Relaxed crystal structures

NaFeF4 (Cmc21), relaxed in r2SCAN:
{"group": "Cmc2_1", "cell": {"a": 3.861, "b": 15.359, "c": 5.409}, "sites": [["Na", "4a", 0, 0.1938, 0], ["Fe", "4a", 0, 0.4109, 0.03], ["F", "4a", 0, 0.0877, 0.542], ["F", "4a", 0, 0.3138, 0.2503], ["F", "4a", 0, 0.3335, 0.7593], ["F", "4a", 0, 0.4867, 0.3227]]}

KCoF4 (Cmc21), relaxed in r2SCAN:
{"group": "Cmc2_1", "cell": {"a": 3.967, "b": 14.795, "c": 5.853}, "sites": [["K", "4a", 0, 0.1576, 0], ["Co", "4a", 0, 0.4144, 0.0294], ["F", "4a", 0, 0.0777, 0.5389], ["F", "4a", 0, 0.3174, 0.2166], ["F", "4a", 0, 0.3385, 0.7755], ["F", "4a", 0, 0.4818, 0.3475]]}

RbMoF4 (Cmc21), relaxed in r2SCAN:
{"group": "Cmc2_1", "cell": {"a": 4.156, "b": 16, "c": 6.357}, "sites": [["Rb", "4a", 0, 0.1646, 0], ["Mo", "4a", 0, 0.4194, 0.044], ["F", "4a", 0, 0.0787, 0.5487], ["F", "4a", 0, 0.3144, 0.2144], ["F", "4a", 0, 0.3534, 0.7795], ["F", "4a", 0, 0.4753, 0.3467]]}

BaPdF4 (Cmc21), relaxed in r2SCAN:
{"group": "Cmc2_1", "cell": {"a": 4.33, "b": 15.155, "c": 5.976}, "sites": [["Ba", "4a", 0, 0.1542, 0], ["Pd", "4a", 0, 0.4097, 0.0514], ["F", "4a", 0, 0.0885, 0.5585], ["F", "4a", 0, 0.293, 0.2587], ["F", "4a", 0, 0.3302, 0.7541], ["F", "4a", 0, 0.4652, 0.3854]]}

RaPdF4 (Cmc21), relaxed in r2SCAN:
{"group": "Cmc2_1", "cell": {"a": 4.396, "b": 15.137, "c": 6.108}, "sites": [["Ra", "4a", 0, 0.1488, 0], ["Pd", "4a", 0, 0.4087, 0.0433], ["F", "4a", 0, 0.0863, 0.5459], ["F", "4a", 0, 0.2953, 0.2548], ["F", "4a", 0, 0.328, 0.7561], ["F", "4a", 0, 0.4707, 0.3621]]}
